Relaxed structures from a DFT study of these cases:
- bis(cyclopentadienyl)ruthenium adsorbed on a full inhibitor layer of ethanol (bound by EtOH → C2H5O* + ½ H2; 4.7 per nm²) on bare Cu(111)
- the reaction RuCp2 → C10H9Ru* + H* (by C-H scission; RuCp2 = bis(cyclopentadienyl)ruthenium) at a full inhibitor layer of ethanol (bound by EtOH → C2H5O* + ½ H2; 4.7 per nm²) on bare Cu(111)
- the reaction [C2H5O]* + RuCp2 → C5H5* + [C2H5O]Ru(C5H5) (RuCp2 = bis(cyclopentadienyl)ruthenium) at a full inhibitor layer of ethanol (bound by EtOH → C2H5O* + ½ H2; 4.7 per nm²) on bare Cu(111)
- bis(cyclopentadienyl)ruthenium adsorbed on a full inhibitor layer of ethanol (bound by EtOH → C2H5O* + ½ H2; 4.7 per nm²), less one molecule per cell, on bare Cu(111)
- the reaction RuCp2 → C10H9Ru* + H* (by C-H scission; RuCp2 = bis(cyclopentadienyl)ruthenium) at a full inhibitor layer of ethanol (bound by EtOH → C2H5O* + ½ H2; 4.7 per nm²), less one molecule per cell, on bare Cu(111)
- the reaction [C2H5O]* + RuCp2 → C5H5* + [C2H5O]Ru(C5H5) (RuCp2 = bis(cyclopentadienyl)ruthenium) at a full inhibitor layer of ethanol (bound by EtOH → C2H5O* + ½ H2; 4.7 per nm²), less one molecule per cell, on bare Cu(111)

They can include metastable forms and reference structures, such as a clean host or a free molecule. Learned potentials proposed many of the starting structures, and made any amorphous part.

A slab (C24Cu108H45O7Ru), relaxed in r2SCAN+rVV10 with the first 54 atoms held:
185
Lattice="13.0813 0 0 -6.5407 11.3288 0 0 0 30" pbc="T T F"
Cu 2.907 0 6
Cu 7.267 0 6
Cu 11.628 0 6
Cu 0.727 1.259 6
Cu 5.087 1.259 6
Cu 9.448 1.259 6
Cu -1.454 2.518 6
Cu 2.907 2.518 6
Cu 7.267 2.518 6
Cu 0.727 3.776 6
Cu 5.087 3.776 6
Cu 9.448 3.776 6
Cu -1.454 5.035 6
Cu 2.907 5.035 6
Cu 7.267 5.035 6
Cu -3.634 6.294 6
Cu 0.727 6.294 6
Cu 5.087 6.294 6
Cu -1.454 7.553 6
Cu 2.907 7.553 6
Cu 7.267 7.553 6
Cu -3.634 8.811 6
Cu 0.727 8.811 6
Cu 5.087 8.811 6
Cu -5.814 10.07 6
Cu -1.453 10.07 6
Cu 2.907 10.07 6
Cu 1.454 0 8.056
Cu 5.814 0 8.056
Cu 10.174 0 8.056
Cu -0.727 1.259 8.056
Cu 3.634 1.259 8.056
Cu 7.994 1.259 8.056
Cu 1.454 2.518 8.056
Cu 5.814 2.518 8.056
Cu 10.174 2.518 8.056
Cu -0.727 3.776 8.056
Cu 3.634 3.776 8.056
Cu 7.994 3.776 8.056
Cu -2.907 5.035 8.056
Cu 1.454 5.035 8.056
Cu 5.814 5.035 8.056
Cu -0.727 6.294 8.056
Cu 3.634 6.294 8.056
Cu 7.994 6.294 8.056
Cu -2.907 7.553 8.056
Cu 1.454 7.553 8.056
Cu 5.814 7.553 8.056
Cu -5.087 8.811 8.056
Cu -0.727 8.811 8.056
Cu 3.634 8.811 8.056
Cu -2.907 10.07 8.056
Cu 1.454 10.07 8.056
Cu 5.814 10.07 8.056
Cu 2.189 1.245 10.121
Cu 6.527 1.22 10.098
Cu 10.91 1.238 10.119
Cu -0.019 2.533 10.139
Cu 4.332 2.518 10.083
Cu 8.721 2.502 10.06
Cu 6.524 3.784 10.116
Cu 10.892 3.758 10.103
Cu 0.002 5.015 10.071
Cu 4.352 5.007 10.107
Cu 8.716 5.032 10.137
Cu -2.201 6.267 10.073
Cu 2.175 6.27 10.098
Cu 6.531 6.282 10.109
Cu -0.002 7.536 10.106
Cu 4.367 7.546 10.109
Cu -4.36 7.552 10.099
Cu -2.189 8.815 10.06
Cu 2.19 8.789 10.09
Cu 6.543 8.799 10.114
Cu -4.367 10.055 10.138
Cu -0.014 10.053 10.097
Cu 4.338 10.062 10.115
Cu -2.199 11.319 10.098
Cu 2.172 11.313 10.115
Cu 6.532 11.315 10.087
Cu 2.152 3.761 10.185
Cu 9.417 1.196 12.098
Cu 0.721 1.278 12.098
Cu 5.069 1.255 12.075
Cu 7.269 2.486 12.05
Cu 9.419 3.778 12.113
Cu -1.438 5.031 12.062
Cu 2.898 4.989 12.144
Cu 0.692 6.276 12.127
Cu 5.119 6.269 12.116
Cu -1.457 7.55 12.074
Cu 2.881 7.538 12.113
Cu 7.247 7.586 12.111
Cu 0.705 8.753 12.102
Cu 5.064 8.766 12.14
Cu 2.905 10.03 12.145
Cu -1.408 10.068 12.1
Cu 5.09 11.315 12.149
Cu 2.831 0.036 12.193
Cu 7.218 0.032 12.181
Cu -1.401 2.471 12.178
Cu 2.843 2.503 12.22
Cu 5.119 3.733 12.173
Cu 7.236 4.942 12.193
Cu -3.591 6.283 12.199
Cu -3.631 8.789 12.181
Cu -5.8 10.078 12.151
Cu 0.681 3.808 12.388
H -2.774 7.479 13.081
O 10.118 2.458 13.5
O 7.874 6.307 13.525
O -2.771 10.171 13.532
O 4.395 2.47 13.632
O 3.765 6.13 13.578
O 1.417 10.026 13.567
O 5.551 10.003 13.636
C -0.096 5.133 13.822
H -2.242 4.531 14.237
H 5.639 1.069 14.521
H 1.793 6.168 14.493
H 7.962 1.26 14.602
C -1.358 5.061 14.562
H 7.843 3.024 14.667
H 5.048 4.973 14.697
C 0.764 5.922 14.701
H 0.159 8.884 14.743
H -0.104 1.375 14.848
C 4.777 1.706 14.777
C 4.102 5.512 14.822
H 4.088 9.076 14.768
C 1.15 9.354 14.8
C 4.739 9.958 14.813
H 4.073 10.83 14.817
C 9.832 2.273 14.878
C 7.962 6.726 14.879
H 1.879 8.542 14.91
C -2.732 9.8 14.901
H 3.954 1.03 15.022
H 2.361 2.413 15.007
H -4.213 7.334 14.992
H -2.468 8.734 14.966
H -4.863 9.581 14.978
C 8.347 2.154 15.098
H 3.335 4.764 15.058
H 7.103 7.372 15.1
H 10.351 1.372 15.227
H 10.247 3.112 15.449
H -1.932 10.358 15.404
H 8.849 4.913 15.627
C -4.069 10.064 15.554
H -4.291 11.134 15.581
C 0.279 1.955 15.679
H 4.984 7.258 15.718
C 1.601 2.496 15.77
H 5.957 3.215 15.77
Ru 0.167 4.126 15.758
H 7.085 4.974 15.772
C 8 5.564 15.842
C -1.264 5.786 15.784
C 0.055 6.309 15.875
C 4.218 6.515 15.945
C 5.122 2.551 15.982
C 1.209 10.268 16.004
H 0.439 11.039 15.952
H 3.272 7.038 16.113
H 6.193 9.041 16.122
C 5.56 9.929 16.082
H 2.182 10.756 16.085
H 8.101 2.099 16.162
H 6.204 10.804 16.161
H 4.274 3.154 16.298
H -2.05 5.896 16.517
H -4.097 9.679 16.577
H 0.456 6.89 16.693
H 5.407 1.899 16.813
C -0.431 2.332 16.858
H 8.094 5.929 16.869
H 4.497 6.009 16.874
H 1.041 9.683 16.913
C 1.703 3.207 17.005
H 4.895 9.909 16.952
H 11.631 2.072 17.099
H 2.566 3.74 17.372
C 0.445 3.112 17.672
H 0.2 3.55 18.627

A slab (C14Cu108H35O7), relaxed in r2SCAN+rVV10 with the first 54 atoms held:
164
Lattice="13.0813 0 0 -6.5407 11.3288 0 0 0 25" pbc="T T F"
Cu 2.907 0 6
Cu 7.267 0 6
Cu 11.628 0 6
Cu 0.727 1.259 6
Cu 5.087 1.259 6
Cu 9.448 1.259 6
Cu -1.454 2.518 6
Cu 2.907 2.518 6
Cu 7.267 2.518 6
Cu 0.727 3.776 6
Cu 5.087 3.776 6
Cu 9.448 3.776 6
Cu -1.454 5.035 6
Cu 2.907 5.035 6
Cu 7.267 5.035 6
Cu -3.634 6.294 6
Cu 0.727 6.294 6
Cu 5.087 6.294 6
Cu -1.454 7.553 6
Cu 2.907 7.553 6
Cu 7.267 7.553 6
Cu -3.634 8.811 6
Cu 0.727 8.811 6
Cu 5.087 8.811 6
Cu -5.814 10.07 6
Cu -1.453 10.07 6
Cu 2.907 10.07 6
Cu 1.454 0 8.056
Cu 5.814 0 8.056
Cu 10.174 0 8.056
Cu -0.727 1.259 8.056
Cu 3.634 1.259 8.056
Cu 7.994 1.259 8.056
Cu 1.454 2.518 8.056
Cu 5.814 2.518 8.056
Cu 10.174 2.518 8.056
Cu -0.727 3.776 8.056
Cu 3.634 3.776 8.056
Cu 7.994 3.776 8.056
Cu -2.907 5.035 8.056
Cu 1.454 5.035 8.056
Cu 5.814 5.035 8.056
Cu -0.727 6.294 8.056
Cu 3.634 6.294 8.056
Cu 7.994 6.294 8.056
Cu -2.907 7.553 8.056
Cu 1.454 7.553 8.056
Cu 5.814 7.553 8.056
Cu -5.087 8.811 8.056
Cu -0.727 8.811 8.056
Cu 3.634 8.811 8.056
Cu -2.907 10.07 8.056
Cu 1.454 10.07 8.056
Cu 5.814 10.07 8.056
Cu 2.192 1.242 10.111
Cu 6.53 1.217 10.123
Cu 10.891 1.25 10.118
Cu -0.032 2.506 10.091
Cu 4.354 2.505 10.091
Cu 8.718 2.508 10.077
Cu 2.187 3.761 10.109
Cu 6.528 3.786 10.119
Cu 10.89 3.764 10.089
Cu -0.006 5.016 10.06
Cu 4.354 5.018 10.118
Cu 8.71 5.026 10.113
Cu -2.211 6.276 10.094
Cu 2.182 6.277 10.087
Cu 6.529 6.29 10.117
Cu 0.008 7.55 10.08
Cu 4.367 7.55 10.128
Cu 8.718 7.55 10.114
Cu -2.187 8.802 10.078
Cu 2.192 8.789 10.102
Cu 6.537 8.803 10.139
Cu -4.381 10.064 10.131
Cu -0.006 10.06 10.104
Cu 4.332 10.055 10.109
Cu -2.19 11.319 10.111
Cu 2.175 11.325 10.138
Cu 6.536 11.312 10.073
Cu 11.621 0.013 12.075
Cu 5.104 1.232 12.148
Cu 0.717 1.281 12.084
Cu 7.268 2.492 12.075
Cu 0.701 3.773 12.109
Cu 9.432 3.802 12.104
Cu -1.427 5.038 12.1
Cu 2.824 4.969 12.142
Cu 0.687 6.256 12.093
Cu 5.128 6.278 12.148
Cu -1.432 7.506 12.084
Cu 2.87 7.544 12.135
Cu 7.247 7.6 12.143
Cu 0.702 8.73 12.097
Cu -3.641 8.778 12.127
Cu -1.402 10.039 12.101
Cu 2.854 0.035 12.183
Cu 7.232 0.021 12.234
Cu 9.413 1.217 12.163
Cu -1.376 2.53 12.173
Cu 2.837 2.503 12.167
Cu 5.107 3.773 12.158
Cu 7.248 4.962 12.177
Cu -3.545 6.289 12.179
Cu 5.048 8.789 12.185
Cu 2.905 10.037 12.161
Cu -5.807 10.113 12.193
O 4.316 2.494 13.54
O 10.189 2.567 13.487
O 3.609 6.219 13.49
O 7.998 6.314 13.496
O -2.809 10.023 13.495
O 1.401 9.958 13.586
O 5.718 10.086 13.611
H 11.58 0.471 14.555
H -0.057 8.966 14.657
C 5.074 10.713 14.725
C 0.983 9.294 14.782
H 4.033 10.368 14.759
C 10.143 2.808 14.89
C 3.519 6.178 14.906
C 7.988 6.35 14.92
H 1.582 8.383 14.905
C -2.691 9.703 14.875
H 2.14 1.848 14.96
C 4.238 2.325 14.95
H -2.405 8.645 14.965
H 8.092 2.175 15.051
H 9.97 3.879 15.06
H 6.161 5.235 15.072
H -4.804 9.433 15.074
H 4.573 1.311 15.203
H 2.482 3.556 15.204
H 7.619 4.25 15.179
H 2.458 6.158 15.19
H 7.567 7.31 15.245
H 5.259 7.402 15.175
H 3.742 8.295 15.203
H 9.276 0.91 15.339
H 11.122 2.566 15.323
H 3.971 5.243 15.259
H 9.023 6.307 15.282
H -1.882 10.303 15.312
C 2.825 2.548 15.446
H 4.934 3.028 15.428
C 9.061 1.963 15.514
C 7.176 5.202 15.474
C 4.222 7.366 15.516
H -4.23 11.034 15.542
C -3.996 9.969 15.578
H 0.559 11.109 15.861
C 1.096 10.169 16.009
C 5.763 10.449 16.045
H 6.72 10.964 16.097
H 5.933 9.383 16.197
H 2.136 10.4 16.242
H 2.766 2.407 16.529
H 8.983 2.136 16.591
H 7.126 5.244 16.566
H 4.211 7.316 16.608
H -3.963 9.653 16.624
H 0.662 9.653 16.87
H 5.135 10.817 16.862

A slab (C17Cu108H35O6), relaxed in r2SCAN+rVV10 with the first 54 atoms held:
166
Lattice="13.0813 0 0 -6.5407 11.3288 0 0 0 30" pbc="T T F"
Cu 2.907 0 6
Cu 7.267 0 6
Cu 11.628 0 6
Cu 0.727 1.259 6
Cu 5.087 1.259 6
Cu 9.448 1.259 6
Cu -1.454 2.518 6
Cu 2.907 2.518 6
Cu 7.267 2.518 6
Cu 0.727 3.776 6
Cu 5.087 3.776 6
Cu 9.448 3.776 6
Cu -1.454 5.035 6
Cu 2.907 5.035 6
Cu 7.267 5.035 6
Cu -3.634 6.294 6
Cu 0.727 6.294 6
Cu 5.087 6.294 6
Cu -1.454 7.553 6
Cu 2.907 7.553 6
Cu 7.267 7.553 6
Cu -3.634 8.811 6
Cu 0.727 8.811 6
Cu 5.087 8.811 6
Cu -5.814 10.07 6
Cu -1.453 10.07 6
Cu 2.907 10.07 6
Cu 1.454 0 8.056
Cu 5.814 0 8.056
Cu 10.174 0 8.056
Cu -0.727 1.259 8.056
Cu 3.634 1.259 8.056
Cu 7.994 1.259 8.056
Cu 1.454 2.518 8.056
Cu 5.814 2.518 8.056
Cu 10.174 2.518 8.056
Cu -0.727 3.776 8.056
Cu 3.634 3.776 8.056
Cu 7.994 3.776 8.056
Cu -2.907 5.035 8.056
Cu 1.454 5.035 8.056
Cu 5.814 5.035 8.056
Cu -0.727 6.294 8.056
Cu 3.634 6.294 8.056
Cu 7.994 6.294 8.056
Cu -2.907 7.553 8.056
Cu 1.454 7.553 8.056
Cu 5.814 7.553 8.056
Cu -5.087 8.811 8.056
Cu -0.727 8.811 8.056
Cu 3.634 8.811 8.056
Cu -2.907 10.07 8.056
Cu 1.454 10.07 8.056
Cu 5.814 10.07 8.056
Cu 2.155 1.23 10.077
Cu 6.536 1.252 10.146
Cu 10.894 1.262 10.084
Cu 4.363 2.485 10.078
Cu 8.705 2.519 10.107
Cu 2.155 3.77 10.068
Cu 6.548 3.767 10.114
Cu 10.895 3.769 10.09
Cu -0.006 5.02 10.119
Cu 4.337 5.008 10.084
Cu 8.722 5.024 10.11
Cu -2.184 6.288 10.135
Cu 2.168 6.29 10.118
Cu 6.547 6.282 10.077
Cu -0.012 7.52 10.123
Cu 4.349 7.544 10.091
Cu 8.71 7.54 10.1
Cu -2.181 8.806 10.083
Cu 2.185 8.798 10.084
Cu 4.349 10.049 10.087
Cu -4.373 10.053 10.093
Cu -0.013 10.076 10.105
Cu -2.194 11.32 10.125
Cu 2.157 11.297 10.117
Cu 6.538 11.308 10.088
Cu -0.008 2.502 10.162
Cu 6.525 8.794 10.172
Cu 2.9 2.505 12.027
Cu 2.923 0.014 12.113
Cu 11.599 0.004 12.065
Cu 9.437 1.23 12.081
Cu 9.425 3.739 12.139
Cu 5.074 3.755 12.096
Cu 2.956 4.997 12.118
Cu 7.225 4.996 12.137
Cu -1.43 5.055 12.143
Cu 5.074 6.244 12.053
Cu -3.582 6.284 12.128
Cu 2.883 7.492 12.135
Cu -3.674 8.801 12.079
Cu 0.734 8.797 12.059
Cu -1.416 10.095 12.137
Cu 2.893 10.099 12.15
Cu 0.689 1.259 12.185
Cu 5.04 1.271 12.19
Cu 7.278 2.531 12.191
Cu 11.608 2.462 12.186
Cu 0.729 3.701 12.165
Cu 0.707 6.333 12.215
Cu -1.423 7.547 12.193
Cu 7.225 7.557 12.181
Cu 5.11 8.787 12.185
Cu 7.213 10.023 12.173
Cu 0.736 11.303 12.223
O 1.495 4.966 13.537
O 8.05 6.231 13.512
O 3.564 8.758 13.518
O -2.315 8.898 13.531
O -5.037 11.252 13.538
O -2.16 3.837 13.56
C 6.495 0.077 14.397
C 5.284 0.85 14.361
C 7.584 0.98 14.409
C 5.643 2.22 14.356
C 7.067 2.313 14.36
H 4.291 0.467 14.548
H 4.958 3.049 14.489
H 8.618 0.716 14.582
H 7.624 3.209 14.595
H 0.012 10.345 14.601
C -1.848 3.79 14.943
C 1.981 4.891 14.874
H 3.054 5.137 14.879
H 5.975 5.295 14.934
C 7.979 6.087 14.921
C 3.467 8.755 14.931
C -2.52 8.868 14.935
H 12.59 0.812 15.041
H -0.766 3.638 15.047
C -5.099 11.225 14.956
H 10.629 1.743 15.115
H -1.94 6.815 15.091
H 6.068 7.051 15.105
H -3.587 8.716 15.135
H 0.852 1.947 15.166
H 1.888 3.854 15.225
H 8.47 5.146 15.206
H 2.425 8.962 15.214
H 5.425 9.584 15.234
H 4.132 10.784 15.153
H 3.717 7.753 15.304
H -5.427 10.228 15.28
H 2.447 0.051 15.367
H -2.09 4.759 15.4
C 6.542 6.109 15.396
H 1.347 6.86 15.418
H 8.544 6.9 15.392
H -0.632 7.957 15.39
H -2.247 9.838 15.368
C 0.5 0.959 15.47
C 4.392 9.791 15.528
C 10.481 2.685 15.648
C -1.694 7.772 15.56
H 9.411 2.891 15.684
H 0.17 5.6 15.799
C 1.233 5.837 15.782
H 6.488 6.005 16.483
H 0.422 0.93 16.561
H -1.87 7.697 16.637
H 4.328 9.8 16.619
H 10.841 2.563 16.673
H 1.622 5.785 16.802

A molecule (C7H10ORu), relaxed in r2SCAN+rVV10:
19
C7H10ORu
C -0.033 1.999 -1.872
C -0.287 0.694 -2.596
O -0.289 -0.393 -1.703
H -0.022 2.836 -2.574
H 0.928 1.961 -1.356
H -0.813 2.174 -1.129
H -1.255 0.719 -3.111
H 0.485 0.516 -3.355
Ru -0.104 -0.949 0.052
C -0.274 -2.089 1.892
C -1.061 -0.901 1.945
C -0.186 0.224 1.774
C 1.145 -0.286 1.596
C 1.079 -1.716 1.668
H -0.652 -3.098 1.941
H -2.132 -0.858 2.073
H -0.476 1.264 1.783
H 2.037 0.3 1.437
H 1.907 -2.394 1.535

A slab (C22Cu108H40O6Ru), relaxed in r2SCAN+rVV10 with the first 54 atoms held:
177
Lattice="13.0813 0 0 -6.5407 11.3288 0 0 0 27.5" pbc="T T F"
Cu 2.907 0 6
Cu 7.267 0 6
Cu 11.628 0 6
Cu 0.727 1.259 6
Cu 5.087 1.259 6
Cu 9.448 1.259 6
Cu -1.454 2.518 6
Cu 2.907 2.518 6
Cu 7.267 2.518 6
Cu 0.727 3.776 6
Cu 5.087 3.776 6
Cu 9.448 3.776 6
Cu -1.454 5.035 6
Cu 2.907 5.035 6
Cu 7.267 5.035 6
Cu -3.634 6.294 6
Cu 0.727 6.294 6
Cu 5.087 6.294 6
Cu -1.454 7.553 6
Cu 2.907 7.553 6
Cu 7.267 7.553 6
Cu -3.634 8.811 6
Cu 0.727 8.811 6
Cu 5.087 8.811 6
Cu -5.814 10.07 6
Cu -1.453 10.07 6
Cu 2.907 10.07 6
Cu 1.454 0 8.055
Cu 5.814 0 8.055
Cu 10.174 0 8.055
Cu -0.727 1.259 8.055
Cu 3.634 1.259 8.055
Cu 7.994 1.259 8.055
Cu 1.454 2.518 8.055
Cu 5.814 2.518 8.055
Cu 10.174 2.518 8.055
Cu -0.727 3.776 8.055
Cu 3.634 3.776 8.055
Cu 7.994 3.776 8.055
Cu -2.907 5.035 8.055
Cu 1.454 5.035 8.055
Cu 5.814 5.035 8.055
Cu -0.727 6.294 8.055
Cu 3.634 6.294 8.055
Cu 7.994 6.294 8.055
Cu -2.907 7.553 8.055
Cu 1.454 7.553 8.055
Cu 5.814 7.553 8.055
Cu -5.087 8.811 8.055
Cu -0.727 8.811 8.055
Cu 3.634 8.811 8.055
Cu -2.907 10.07 8.055
Cu 1.454 10.07 8.055
Cu 5.814 10.07 8.055
Cu 8.729 0.007 10.105
Cu 2.184 1.248 10.094
Cu 6.517 1.241 10.092
Cu 10.892 1.243 10.142
Cu -0.024 2.525 10.123
Cu 4.35 2.494 10.087
Cu 8.725 2.501 10.083
Cu 2.187 3.753 10.121
Cu 6.548 3.781 10.096
Cu 10.893 3.76 10.076
Cu 0.006 5.03 10.087
Cu 4.335 5.022 10.097
Cu 8.712 5.022 10.12
Cu -2.203 6.303 10.123
Cu 2.167 6.269 10.1
Cu 6.54 6.282 10.084
Cu 0.009 7.531 10.138
Cu 8.706 7.536 10.083
Cu 4.362 7.561 10.104
Cu -2.176 8.801 10.081
Cu 2.151 8.8 10.107
Cu 6.529 8.793 10.123
Cu -0.011 10.041 10.102
Cu -4.379 10.084 10.124
Cu 4.361 10.059 10.101
Cu -2.179 11.305 10.128
Cu 6.519 11.314 10.078
Cu 11.593 0.019 12.147
Cu 0.713 1.253 12.06
Cu 2.907 2.52 12.144
Cu 7.246 2.497 12.083
Cu 0.697 3.719 12.138
Cu 5.095 3.77 12.085
Cu 9.422 3.789 12.089
Cu -1.462 5.035 12.062
Cu 5.06 6.279 12.091
Cu -1.481 7.49 12.148
Cu 2.902 7.55 12.101
Cu 7.233 7.563 12.118
Cu -3.651 8.805 12.053
Cu -5.778 10.064 12.149
Cu -1.468 10.079 12.144
Cu 2.875 10.053 12.105
Cu 0.729 11.321 12.093
Cu 9.384 1.2 12.215
Cu 5.161 1.251 12.162
Cu -1.414 2.52 12.192
Cu 2.987 5.027 12.18
Cu 7.208 4.964 12.175
Cu -3.596 6.286 12.186
Cu 0.721 6.289 12.179
Cu 5.024 8.738 12.204
Cu 0.783 8.798 12.229
Cu -3.667 11.273 12.189
O 3.68 1.243 13.534
O 10.148 2.603 13.529
O 1.516 4.901 13.524
O 7.925 6.302 13.518
O -0.846 8.78 13.548
O 5.819 10.076 13.515
H -3.214 7.965 14.524
H 8.036 3.813 14.594
H 9.875 0.021 14.691
H 0.889 0.512 14.706
H 0.691 10.931 14.71
H 5.783 2.331 14.828
H 5.572 6.485 14.771
H 1.302 7.454 14.813
H 3.922 7.921 14.828
H -3.061 9.707 14.801
C 3.919 1.269 14.937
C 10.028 3.083 14.867
H 2.09 3.457 14.87
H 10.494 4.076 14.917
C 1.615 4.447 14.873
C 7.714 6.452 14.919
C -1.205 8.599 14.913
C 6.049 10.202 14.915
H 12.293 1.007 14.972
H 4.367 3.377 15.012
H -0.359 3.626 14.954
H 6.241 4.886 15.1
C -2.696 8.725 15.119
H 4.393 0.322 15.227
H 7.814 7.513 15.175
H -0.88 7.598 15.225
H 6.812 9.468 15.209
C -0.028 0.273 15.257
H 8.116 2.182 15.273
C 4.812 2.427 15.322
C 8.581 3.166 15.287
C 6.349 5.949 15.324
H 2.264 5.131 15.429
H 5.123 9.959 15.448
H 2.954 1.331 15.457
H 10.587 2.416 15.535
C 0.246 4.354 15.501
H -0.263 5.321 15.459
H 8.506 5.912 15.451
H -0.655 9.321 15.523
C 1.306 11.077 15.59
C 2.719 11.295 15.58
C 1.904 7.569 15.705
C 3.31 7.809 15.713
H -2.959 8.577 16.171
H 0.174 0.372 16.328
H 8.49 3.578 16.297
H 4.973 2.451 16.403
H 6.177 6.099 16.393
H 0.315 4.04 16.546
Ru 2.296 9.473 16.656
C 9.692 0.125 16.933
C 0.867 11.097 16.951
C 1.458 7.505 17.062
C 3.737 7.898 17.074
H 10.705 0.309 17.258
H -0.149 10.964 17.293
H 0.445 7.329 17.392
H 4.746 8.079 17.412
C 2.008 11.327 17.781
C 2.592 7.71 17.909
H 8.545 0.07 18.858
H 2.585 7.716 18.988

A slab (C22Cu108H40O6Ru), relaxed in r2SCAN+rVV10 with the first 54 atoms held:
177
Lattice="13.0813 0 0 -6.5407 11.3288 0 0 0 27.5" pbc="T T F"
Cu 2.907 0 6
Cu 7.267 0 6
Cu 11.628 0 6
Cu 0.727 1.259 6
Cu 5.087 1.259 6
Cu 9.448 1.259 6
Cu -1.454 2.518 6
Cu 2.907 2.518 6
Cu 7.267 2.518 6
Cu 0.727 3.776 6
Cu 5.087 3.776 6
Cu 9.448 3.776 6
Cu -1.454 5.035 6
Cu 2.907 5.035 6
Cu 7.267 5.035 6
Cu -3.634 6.294 6
Cu 0.727 6.294 6
Cu 5.087 6.294 6
Cu -1.454 7.553 6
Cu 2.907 7.553 6
Cu 7.267 7.553 6
Cu -3.634 8.811 6
Cu 0.727 8.811 6
Cu 5.087 8.811 6
Cu -5.814 10.07 6
Cu -1.453 10.07 6
Cu 2.907 10.07 6
Cu 1.454 0 8.055
Cu 5.814 0 8.055
Cu 10.174 0 8.055
Cu -0.727 1.259 8.055
Cu 3.634 1.259 8.055
Cu 7.994 1.259 8.055
Cu 1.454 2.518 8.055
Cu 5.814 2.518 8.055
Cu 10.174 2.518 8.055
Cu -0.727 3.776 8.055
Cu 3.634 3.776 8.055
Cu 7.994 3.776 8.055
Cu -2.907 5.035 8.055
Cu 1.454 5.035 8.055
Cu 5.814 5.035 8.055
Cu -0.727 6.294 8.055
Cu 3.634 6.294 8.055
Cu 7.994 6.294 8.055
Cu -2.907 7.553 8.055
Cu 1.454 7.553 8.055
Cu 5.814 7.553 8.055
Cu -5.087 8.811 8.055
Cu -0.727 8.811 8.055
Cu 3.634 8.811 8.055
Cu -2.907 10.07 8.055
Cu 1.454 10.07 8.055
Cu 5.814 10.07 8.055
Cu 8.724 0.003 10.102
Cu 6.512 1.239 10.096
Cu 10.897 1.24 10.13
Cu 2.166 1.252 10.11
Cu -0.006 2.519 10.144
Cu 4.349 2.494 10.084
Cu 8.728 2.496 10.085
Cu 2.186 3.766 10.126
Cu 6.551 3.777 10.094
Cu 10.895 3.754 10.073
Cu 0.006 5.027 10.076
Cu 4.34 5.023 10.101
Cu 8.716 5.014 10.119
Cu -2.202 6.305 10.123
Cu 2.173 6.279 10.093
Cu 6.546 6.282 10.09
Cu -0.001 7.54 10.125
Cu 4.356 7.543 10.066
Cu 8.704 7.526 10.085
Cu -2.182 8.801 10.079
Cu 2.153 8.799 10.101
Cu 6.548 8.794 10.129
Cu -0.01 10.045 10.091
Cu -4.378 10.081 10.115
Cu 4.362 10.07 10.088
Cu -2.186 11.311 10.126
Cu 6.527 11.319 10.091
Cu 0.721 1.278 12.133
Cu 2.905 2.546 12.131
Cu 7.245 2.492 12.084
Cu 5.096 3.777 12.086
Cu 9.419 3.778 12.101
Cu -1.462 5.031 12.052
Cu 0.719 6.32 12.119
Cu 5.07 6.299 12.094
Cu 2.93 7.569 12.108
Cu -3.656 8.795 12.052
Cu 5.052 8.769 12.108
Cu 2.901 10.043 12.116
Cu -1.467 10.072 12.126
Cu 0.731 11.321 12.094
Cu 9.391 1.172 12.208
Cu 5.157 1.251 12.179
Cu -1.425 2.531 12.159
Cu 0.697 3.738 12.168
Cu 7.211 4.96 12.172
Cu 2.997 5.052 12.185
Cu -3.593 6.275 12.177
Cu -1.49 7.487 12.16
Cu 7.22 7.577 12.171
Cu 0.802 8.816 12.201
Cu 7.269 10.017 12.184
Cu -3.658 11.249 12.164
Cu 5.029 11.259 12.158
O -0.013 0.037 13.527
O 3.61 1.248 13.499
O 10.152 2.531 13.496
O 1.465 5.052 13.485
O 7.97 6.262 13.507
O -0.768 8.783 13.512
H 7.922 3.323 14.73
H -3.121 8.962 14.767
C 0.078 0.062 14.945
C 3.682 1.35 14.916
C 10.002 2.806 14.886
H 4.512 3.329 14.913
C 1.395 5.182 14.898
H -0.735 5.469 14.944
C 7.871 6.279 14.926
H -2.51 7.311 14.942
C -0.982 8.825 14.917
H 1.451 9.768 14.872
H 5.723 2.038 14.983
H 6.147 4.994 15.006
H 5.771 6.723 14.965
H 4.01 10.455 14.973
H 8.226 1.624 15.143
H -0.222 3.783 15.117
H 10.354 3.829 15.072
H -5.379 9.549 15.114
H 0.935 0.681 15.23
H 1.641 6.219 15.156
H 5.946 9.355 15.216
H 3.899 0.354 15.327
H 12.26 0.544 15.344
H 2.701 1.662 15.294
C 4.737 2.346 15.341
C 8.561 2.65 15.312
H 2.157 4.532 15.35
H 8.574 5.542 15.335
H 8.178 7.267 15.285
C -2.369 8.344 15.271
H -0.838 9.858 15.256
C 0.016 4.813 15.397
C 6.46 5.976 15.372
H -0.221 8.204 15.411
H 10.643 2.12 15.45
C 6.784 9.994 15.505
C 1.921 10.262 15.71
C 3.295 10.631 15.765
H 3.698 6.738 16.101
H 4.77 2.441 16.43
H 8.439 2.883 16.374
H -2.54 8.397 16.351
H -0.049 4.902 16.485
H 6.383 5.982 16.462
H 6.839 10.019 16.597
C 1.302 10.674 16.93
C 3.533 11.271 17.02
C 3.506 7.163 17.074
H 0.264 10.541 17.198
H 11.017 0.336 17.369
H 1.328 6.746 17.402
Ru 2.873 9.233 17.392
H 5.501 7.993 17.658
C 2.298 11.302 17.74
C 2.253 7.17 17.76
C 4.462 7.829 17.9
H 8.686 0.397 18.721
C 2.435 7.838 19.009
C 3.802 8.245 19.096
H 1.674 8.004 19.756
H 4.255 8.774 19.921
